Relaxed surfaces of Rb3AuIn8 (I-4m2)

Miller indices refer to the conventional cell with roughly a = 6.9 Å, c = 16.1 Å. A slab's termination, or an adsorbate's site, needn't be the most stable one. Unless it was free, the lattice is the bulk crystal's, which may come from another functional.

A (001) slab (4 Au, 32 In and 12 Rb atoms), relaxed in r2SCAN+rVV10 with the first 20 atoms held:
48
Lattice="6.7185 0 0 0 13.4371 0 0 0 31.2711" pbc="T T F"
In 3.359 1.948 12.832
In 3.359 4.771 12.832
In 3.359 8.666 12.832
In 3.359 11.489 12.832
Rb 0 3.359 14.381
Rb 0 10.078 14.381
In 1.899 0 14.717
In 4.82 0 14.717
In 1.899 6.719 14.717
In 4.82 6.719 14.717
Au 0 0 16.554
Rb 3.359 3.359 16.554
Au 0 6.719 16.554
Rb 3.359 10.078 16.554
In 0 1.899 18.392
In 0 4.82 18.392
In 0 8.617 18.392
In 0 11.538 18.392
Rb 3.359 0 18.728
Rb 3.359 6.719 18.728
Rb 6.664 7.08 7.904
Rb 6.664 13.075 7.904
Au 1.578 10.078 8.084
Au 3.44 3.359 8.634
In 3.384 0.941 9.584
In 3.384 5.778 9.584
In 3.352 8.594 9.702
In 3.352 11.561 9.702
Rb 0.041 3.359 10.295
Rb 6.615 10.078 10.858
In 5.308 0.018 11.692
In 1.431 6.73 11.652
In 5.308 6.7 11.692
In 1.431 13.426 11.652
In 1.973 3.359 20.263
In 4.787 3.359 20.328
In 1.973 10.078 20.262
In 4.788 10.078 20.332
In 0.044 1.411 21.464
In 0.044 5.307 21.464
In 0.047 8.135 21.462
In 0.047 12.02 21.462
Rb 3.435 6.721 23.221
Rb 3.435 13.435 23.221
In 1.643 3.359 23.358
In 5.276 3.359 23.41
In 1.646 10.078 23.367
In 5.286 10.078 23.418

A (001) slab (4 Au, 32 In and 12 Rb atoms), relaxed in r2SCAN+rVV10 with the first 24 atoms held:
48
Lattice="6.7185 0 0 0 13.4371 0 0 0 33.1087" pbc="T T F"
In 1.948 3.359 12.832
In 4.771 3.359 12.832
In 1.948 10.078 12.832
In 4.771 10.078 12.832
Rb 3.359 0 14.381
Rb 3.359 6.719 14.381
In 0 1.899 14.717
In 0 4.82 14.717
In 0 8.617 14.717
In 0 11.538 14.717
Au 0 0 16.554
Rb 3.359 3.359 16.554
Au 0 6.719 16.554
Rb 3.359 10.078 16.554
In 1.899 0 18.392
In 4.82 0 18.392
In 1.899 6.719 18.392
In 4.82 6.719 18.392
Rb 0 3.359 18.728
Rb 0 10.078 18.728
In 3.359 1.948 20.276
In 3.359 4.771 20.276
In 3.359 8.666 20.276
In 3.359 11.489 20.276
Rb 0 13.229 7.9
Au 3.359 11.304 8.337
In 1.556 3.256 9.66
In 5.163 3.256 9.66
In 1.441 10.04 9.697
In 5.278 10.04 9.697
Rb 3.359 6.664 9.949
Rb 3.359 0.082 10.699
In 0 5.208 11.539
In 0 1.42 11.671
In 0 8.049 11.721
In 0 12.012 11.685
In 1.423 6.704 21.434
In 5.295 6.704 21.434
In 1.42 0.029 21.455
In 5.299 0.029 21.455
Rb 0 3.483 22.633
Rb 0 9.85 22.978
In 3.359 1.895 23.322
In 3.359 4.863 23.281
In 3.359 7.616 23.61
In 3.359 12.523 23.552
Au 3.359 10.081 24.427
Rb 0 13.386 25.137

A (116) slab (5 Au, 40 In and 15 Rb atoms), relaxed in r2SCAN+rVV10 with the first 24 atoms held:
60
Lattice="9.5014 0 0 0 16.6481 0 0 0 28.1499" pbc="T T F"
In 3.753 5.516 11.84
In 8.503 7.825 11.802
In 8.159 10.862 12.17
Rb 2.375 9.804 12.416
In 0.998 6.116 12.834
In 6.093 0.18 12.861
Au 0 12.961 13.049
Rb 4.751 12.961 13.049
In 6.093 9.094 13.237
In 0.998 3.158 13.264
Rb 2.375 16.118 13.682
In 8.159 15.06 13.928
In 8.503 1.449 14.296
In 3.753 3.758 14.258
In 3.408 6.795 14.625
Rb 7.126 5.737 14.872
In 5.749 2.049 15.289
In 1.343 12.761 15.316
Rb 0 8.894 15.504
Au 4.751 8.894 15.504
In 1.343 5.027 15.693
In 5.749 15.739 15.719
Rb 7.126 12.051 16.137
In 3.408 10.993 16.384
In 5.383 8.955 7.816
Rb 4.968 4.053 8.196
In 7.456 6.875 8.498
In 3.652 11.691 8.816
Au 9.09 4.837 8.94
Rb 1.879 7.545 8.866
In 2.661 0.884 9.042
In 8.169 9.598 9.315
In 0.838 11.444 9.32
Rb 7.097 13.491 9.289
In 3.605 14.546 9.588
Rb 8.739 0.585 10.284
In 1.58 3.72 10.304
Au 4.863 0.063 10.521
In 5.563 10.37 10.565
In 5.643 7.381 10.771
In 1.096 13.883 10.797
In 3.777 2.349 11.62
Rb 7.237 4.019 11.645
In 3.797 13.874 16.471
In 8.556 16.223 16.709
In 8.115 2.493 17.2
Rb 2.24 1.807 17.318
In 6.022 7.973 17.711
Au 9.174 4.865 17.757
In 1.203 14.68 17.817
In 5.964 0.766 18.204
In 1.013 11.772 18.29
Rb 2.493 8.06 18.653
In 8.519 7.177 18.801
In 5.541 10.47 19.013
In 3.778 15.506 19.046
In 8.396 9.989 19.094
In 3.627 12.551 19.315
Rb 5.97 4.455 19.411
Rb 7.367 13.987 19.774

A (114) slab (4 Au, 32 In and 12 Rb atoms), relaxed in r2SCAN+rVV10 with the first 20 atoms held:
48
Lattice="9.5014 0 0 4.7507 12.8184 0 0 0 27.6668" pbc="T T F"
In 8.159 3.547 11.778
In 8.503 0.496 11.999
Rb 2.375 2.556 12.223
Rb 4.751 5.776 12.239
Au 9.501 5.776 12.239
Rb 11.877 8.995 12.255
In 8.503 11.056 12.479
In 8.159 8.004 12.7
In 6.093 2.016 13.165
In 5.749 11.835 13.339
In 5.749 9.014 14.328
In 10.844 6.014 14.502
In 3.408 0.026 14.967
In 8.503 9.793 15.188
Au 4.751 2.254 15.428
Rb 9.501 2.254 15.428
Rb 7.126 5.474 15.444
Rb 11.877 11.853 15.411
In 3.753 7.534 15.668
In 3.408 4.483 15.889
Rb 10.737 9.463 7.438
In 5.814 0.353 7.993
In 3.714 6.881 8.606
In 3.563 4.085 8.941
In 10.222 3.764 9.044
Rb 7.175 6.067 8.997
Rb 6.943 12.689 9.049
In 8.27 1.781 9.13
Au 4.446 9.31 9.224
In 12.817 11.689 9.483
In 10.711 6.418 9.898
In 5.624 2.57 10.161
In 10.464 12.57 11.123
In 6.185 9.521 11.219
In 6.185 11.328 16.448
In 10.464 8.279 16.544
In 10.374 5.46 17.506
In 5.96 1.612 17.769
In 12.817 9.159 18.183
Au 4.446 11.538 18.443
In 3.52 6.249 18.536
In 5.472 4.266 18.622
Rb 6.943 8.159 18.618
Rb 2.424 1.963 18.67
In 8.314 3.945 18.726
In 8.464 1.149 19.06
In 10.564 7.677 19.674
Rb 10.737 11.385 20.228

A (116) slab (5 Au, 40 In and 15 Rb atoms), relaxed in r2SCAN+rVV10 with the first 32 atoms held:
60
Lattice="9.5014 0 0 0 16.6481 0 0 0 31.0087" pbc="T T F"
Rb 2.375 9.804 12.416
In 0.998 6.116 12.834
In 6.093 0.18 12.861
Au 0 12.961 13.049
Rb 4.751 12.961 13.049
In 6.093 9.094 13.237
In 0.998 3.158 13.264
Rb 2.375 16.118 13.682
In 8.159 15.06 13.928
In 8.503 1.449 14.296
In 3.753 3.758 14.258
In 3.408 6.795 14.625
Rb 7.126 5.737 14.872
In 5.749 2.049 15.289
In 1.343 12.761 15.316
Rb 0 8.894 15.504
Au 4.751 8.894 15.504
In 1.343 5.027 15.693
In 5.749 15.739 15.719
Rb 7.126 12.051 16.137
In 3.408 10.993 16.384
In 8.503 16.339 16.713
In 3.753 14.03 16.751
In 8.159 2.728 17.08
Rb 2.375 1.67 17.327
In 0.998 14.63 17.745
In 6.093 8.694 17.771
Au 0 4.827 17.96
Rb 4.751 4.827 17.96
In 6.093 0.96 18.148
In 0.998 11.672 18.175
Rb 2.375 7.984 18.592
In 5.161 8.605 7.959
Rb 5.009 3.883 8.212
In 7.4 6.693 8.459
Au 9.099 4.725 8.912
Rb 1.732 7.409 8.906
In 7.874 9.394 9.401
Au 6.01 1.329 10.337
Rb 9.23 0.273 10.398
In 1.585 3.774 10.39
In 5.294 10.441 10.409
In 5.597 7.399 10.873
In 3.688 2.105 11.574
Rb 7.291 4.009 11.649
In 3.72 5.407 11.763
In 8.421 7.753 11.792
In 8.108 10.954 11.945
In 8.546 9.697 18.989
In 3.887 12.278 19.097
In 3.758 15.491 19.405
In 8.588 6.605 19.638
In 6.227 11.146 20.128
Rb 7.444 14.889 20.231
In 1.706 13.789 20.578
In 6.376 8.199 20.811
In 9.244 11.721 21.172
In 9.49 8.513 21.698
Rb 3.268 10.598 22.503
In 7.291 10.292 22.875

A (116) slab (8 Au, 64 In and 24 Rb atoms), relaxed in r2SCAN+rVV10 with the first 30 atoms held:
96
Lattice="9.5014 0 0 0 16.6481 0 0 0 38.3748" pbc="T T F"
Rb 7.126 12.051 16.137
In 3.408 10.993 16.384
In 8.503 16.339 16.713
In 3.753 14.03 16.751
In 8.159 2.728 17.08
Rb 2.375 1.67 17.327
In 0.998 14.63 17.745
In 6.093 8.694 17.771
Au 0 4.827 17.96
Rb 4.751 4.827 17.96
In 6.093 0.96 18.148
In 0.998 11.672 18.175
Rb 2.375 7.984 18.592
In 8.159 6.926 18.839
In 8.503 9.963 19.206
In 3.753 12.272 19.168
In 3.408 15.309 19.536
Rb 7.126 14.251 19.782
In 1.343 4.627 20.227
In 5.749 10.563 20.2
Rb 0 0.76 20.415
Au 4.751 0.76 20.415
In 5.749 7.605 20.63
In 1.343 13.541 20.603
Rb 7.126 3.917 21.048
In 3.408 2.859 21.294
In 8.503 8.205 21.624
In 3.753 5.896 21.662
In 8.159 11.242 21.991
Rb 2.375 10.184 22.238
In 5.091 8.461 7.835
Rb 4.902 3.976 8.17
In 7.407 6.672 8.382
Au 9.08 4.708 8.908
Rb 1.675 7.472 8.967
In 7.691 9.399 9.337
Au 5.948 1.43 10.2
In 5.015 10.296 10.312
Rb 9.204 0.449 10.356
In 1.535 3.758 10.408
In 5.552 7.3 10.759
In 3.595 2.038 11.547
Rb 7.265 4.006 11.709
In 3.698 5.351 11.709
In 8.325 7.672 11.73
In 7.943 10.715 11.951
Rb 2.149 9.936 12.576
In 5.883 0.251 12.728
In 0.984 6.085 12.732
Rb 5.049 13.108 12.755
In 5.821 9.076 13.091
In 1.057 3.139 13.32
Au 9.026 12.67 13.351
In 8.074 15.148 13.763
Rb 2.262 16.206 14.041
In 3.803 3.761 14.203
In 8.483 1.444 14.287
In 3.366 6.79 14.569
Rb 7.095 5.832 15.025
In 5.758 2.047 15.282
In 1.37 12.751 15.278
Au 4.748 8.877 15.503
Rb 9.4 8.928 15.462
In 1.322 5.066 15.678
In 5.774 15.735 15.71
In 6.128 0.397 22.645
In 0.954 6.486 22.64
Rb 4.827 13.313 22.807
Au 0.187 13.205 22.975
In 0.985 3.556 23.069
In 6.132 9.514 23.065
Rb 2.459 16.602 23.608
In 8.302 15.332 23.74
In 8.487 1.763 23.874
In 3.695 4.11 24.113
In 3.303 7.081 24.507
Rb 6.916 6.308 24.716
In 5.828 2.489 25.008
Au 4.418 9.419 25.088
In 1.673 12.836 25.157
In 1.119 5.394 25.557
In 6.027 16.229 25.649
Rb 7.541 12.335 25.914
In 3.973 14.31 26.287
In 8.87 0.258 26.387
In 8.518 3.348 26.435
Rb 1.212 9.055 26.842
In 4.096 11.35 26.806
In 1.638 15.629 27.401
Rb 2.736 2.716 27.59
In 6.619 1.752 27.937
In 1.827 12.791 28.244
In 4.662 16.285 28.528
In 4.892 13.057 29.038
Rb 8.172 15.098 29.738
In 2.715 14.93 30.251

A (217) slab (6 Au, 48 In and 18 Rb atoms), relaxed in r2SCAN+rVV10 with the first 36 atoms held:
72
Lattice="13.6705 0 0 -1.651 14.9321 0 0 0 30.4691" pbc="T T F"
In 5.067 5.73 12.524
In 2.086 4.962 12.583
Rb 12.482 7.426 12.649
In 3.846 13.393 12.828
Rb 8.638 8.512 12.87
In 9.424 4.722 13.006
In 5.534 10.951 13.175
In 8.275 12.349 13.254
Rb 1.005 10.691 13.38
Au 10.831 11.778 13.601
In 1.153 1.442 13.658
In 4.84 8.334 13.974
In 1.765 14.433 14.427
In -1.216 13.666 14.485
Rb 10.831 1.198 14.552
In 2.195 7.165 14.731
Rb 6.987 2.284 14.773
In 6.122 13.426 14.908
In 3.883 4.722 15.077
In 6.624 6.121 15.157
Rb 13.025 4.463 15.283
Au 9.18 5.549 15.503
In 11.521 10.145 15.561
In 3.189 2.106 15.877
In 0.114 8.205 16.329
In 10.804 7.437 16.388
Rb 7.529 9.901 16.455
In 0.544 0.937 16.633
Rb 3.685 10.988 16.676
In 4.471 7.197 16.811
In 0.581 13.426 16.98
In 3.322 14.825 17.059
Rb 9.723 13.167 17.185
Au 5.878 14.253 17.406
In 9.87 3.917 17.463
In -0.113 10.809 17.779
In 7.336 5.52 7.91
In 9.468 3.607 8.829
In 6.576 2.683 8.857
Rb 3.47 5.1 8.911
Rb 5.957 8.673 9.75
In 4.867 14.826 9.859
In 3.863 12.183 10.007
In 9.658 6.408 10.076
Au 2.719 9.873 10.452
In 6.777 12.221 10.718
Rb 0.516 13.576 10.783
Rb 11.623 0.037 10.856
In 11.438 3.959 10.998
In 7.233 4.903 10.983
In 8.62 2.334 11.339
In 2.718 7.612 11.783
Rb 4.433 2.149 11.939
Au 0.091 3.237 11.997
In 6.498 14.715 12.369
In 11.782 1.825 18.164
In 10.726 9.775 18.446
Rb 6.231 3.094 18.599
In 2.921 1.001 18.708
Rb 2.114 5.261 18.755
In 12.63 7.347 18.849
Au 3.385 8.353 18.893
In 9.158 0.344 19.174
In 12.188 4.605 19.401
Rb 8.85 6.836 19.713
In 0.55 2.07 19.842
In 1.111 9.175 19.888
In 9.712 2.987 20.407
In 11.583 0.126 20.717
Rb -0.349 13.159 20.794
In 12.14 9.656 21.011
In 12.326 2.811 21.844

A (217) slab (9 Au, 72 In and 27 Rb atoms), relaxed in r2SCAN+rVV10 with the first 34 atoms held:
108
Lattice="13.6705 0 0 -1.651 14.9321 0 0 0 36.1771" pbc="T T F"
Au 9.18 5.549 15.503
In 11.521 10.145 15.561
In 3.189 2.106 15.877
In 0.114 8.205 16.329
In 10.804 7.437 16.388
Rb 7.529 9.901 16.455
In 0.544 0.937 16.633
Rb 3.685 10.988 16.676
In 4.471 7.197 16.811
In 0.581 13.426 16.98
In 3.322 14.825 17.059
Rb 9.723 13.167 17.185
Au 5.878 14.253 17.406
In 9.87 3.917 17.463
In -0.113 10.809 17.779
In 12.134 1.977 18.232
In 9.153 1.209 18.291
Rb 5.878 3.673 18.357
In 10.912 9.64 18.536
Rb 2.034 4.759 18.578
In 2.82 0.969 18.714
In 12.6 7.198 18.883
In 1.671 8.596 18.962
Rb 8.072 6.938 19.088
Au 4.228 8.025 19.309
In 6.568 12.621 19.366
In 11.907 4.581 19.682
In 8.832 10.68 20.135
In 5.851 9.913 20.193
Rb 2.577 12.377 20.26
In 9.261 3.412 20.439
Rb -1.268 13.463 20.481
In -0.482 9.673 20.616
In 10.949 0.969 20.785
In 7.144 5.443 7.902
In 9.377 3.641 8.792
In 6.566 2.596 8.874
Rb 3.406 5.002 8.926
Rb 5.953 8.656 9.739
In 5.017 14.817 9.955
In 9.458 6.45 10.053
In 3.988 12.132 10.052
In 6.984 12.284 10.417
Au 2.663 9.922 10.564
Rb 0.609 13.336 10.784
In 11.285 3.844 10.944
Rb 9.996 14.925 10.864
In 7.111 4.856 10.998
In 8.569 2.344 11.398
In 2.56 7.569 11.749
Rb 4.52 2.15 12.041
Au -0.098 3.212 12.062
Rb 12.54 7.229 12.258
In 4.927 5.816 12.476
In 6.589 14.709 12.474
In 1.959 4.871 12.609
In 5.356 11.043 12.831
In 3.9 13.551 12.761
In 9.387 4.904 12.929
Rb 8.729 8.653 13.007
In 8.184 12.302 13.082
In 1.141 1.435 13.615
Rb 1.299 10.697 13.704
In 4.788 8.415 13.876
Au 10.625 11.952 13.863
In -1.112 13.647 14.395
In 1.823 14.439 14.443
Rb 10.955 1.327 14.514
In 2.196 7.13 14.738
Rb 7.126 2.338 15.001
In 6.13 13.236 14.974
In 3.902 4.719 15.055
In 6.619 6.22 15.143
Rb 13.004 4.513 15.374
Rb 6.549 0.676 20.775
In 0.199 2.263 20.82
In 4.869 6.175 21.137
Au 2.624 1.137 21.445
In 8.624 13.296 21.594
In 4.008 3.517 21.864
Rb 0.808 6.19 22.119
In 7.221 4.418 22.176
In 11.774 3.387 22.435
In 5.977 12.182 22.397
Rb 10.388 7.148 22.473
Rb 3.359 9.209 22.742
In 7.549 9.632 22.732
In 10.442 11.011 22.743
Au -0.486 11.217 22.875
In 0.566 13.888 23.262
In 6.608 6.993 23.489
In 4.414 1.031 23.559
In 3.622 13.165 23.802
In 3.924 5.687 24.12
Rb 9.186 1.265 24.192
In 8.332 12.117 24.439
Au 10.431 4.405 24.462
In 5.88 3.369 24.58
Rb 1.268 2.718 24.687
In 1.441 11.344 24.785
In 8.111 5.264 25.401
In 5.949 13.132 25.788
Rb 11.768 12.474 25.994
In 5.964 0.633 26.139
In 1.562 14.414 26.075
Rb 6.237 9.374 26.425
In 5.476 5.735 26.636
In 3.381 12.198 26.863
